Relaxed crystal structures

BiSnSe2 (R-3m), relaxed in r2SCAN+rVV10:
{"group": "R-3m", "cell": {"a": 4.478, "c": 18.705}, "sites": [["Bi", "3a", 0, 0, 0], ["Sn", "3b", 0, 0, 0.5], ["Se", "6c", 0, 0, 0.2503]]}

BiTiSe2 (R-3m), relaxed in r2SCAN+rVV10:
{"group": "R-3m", "cell": {"a": 3.536, "c": 26.886}, "sites": [["Bi", "3a", 0, 0, 0], ["Ti", "3b", 0, 0, 0.5], ["Se", "6c", 0, 0, 0.1097]]}

BiAlSe2 (R-3m), relaxed in r2SCAN+rVV10:
{"group": "R-3m", "cell": {"a": 3.655, "c": 25.731}, "sites": [["Bi", "3a", 0, 0, 0], ["Al", "3b", 0, 0, 0.5], ["Se", "6c", 0, 0, 0.1124]]}

BiAlSe2 (R-3m), relaxed in r2SCAN:
{"group": "R-3m", "cell": {"a": 3.674, "c": 25.798}, "sites": [["Bi", "3a", 0, 0, 0], ["Al", "3b", 0, 0, 0.5], ["Se", "6c", 0, 0, 0.1126]]}

BiGaSe2 (R-3m), relaxed in r2SCAN+rVV10:
{"group": "R-3m", "cell": {"a": 3.688, "c": 25.825}, "sites": [["Bi", "3a", 0, 0, 0], ["Ga", "3b", 0, 0, 0.5], ["Se", "6c", 0, 0, 0.1113]]}

BiMgSe2 (R-3m), relaxed in r2SCAN+rVV10:
{"group": "R-3m", "cell": {"a": 3.672, "c": 26.537}, "sites": [["Bi", "3a", 0, 0, 0], ["Mg", "3b", 0, 0, 0.5], ["Se", "6c", 0, 0, 0.1065]]}

BiSiSe2 (R-3m), relaxed in r2SCAN+rVV10:
{"group": "R-3m", "cell": {"a": 3.589, "c": 26.231}, "sites": [["Bi", "3a", 0, 0, 0], ["Si", "3b", 0, 0, 0.5], ["Se", "6c", 0, 0, 0.1122]]}

BiIrSe2 (R-3m), relaxed in r2SCAN+rVV10:
{"group": "R-3m", "cell": {"a": 3.675, "c": 25.367}, "sites": [["Bi", "3a", 0, 0, 0], ["Ir", "3b", 0, 0, 0.5], ["Se", "6c", 0, 0, 0.1163]]}

BiAlSe2 (C2/c), relaxed in r2SCAN+rVV10:
{"group": "C2/c", "cell": {"a": 17.281, "b": 3.648, "c": 6.362, "beta": 97.28}, "sites": [["Bi", "4e", 0, 0.1868, 0.25], ["Al", "4c", 0.25, 0.25, 0], ["Se", "8f", 0.1685, 0.2435, 0.3048]]}
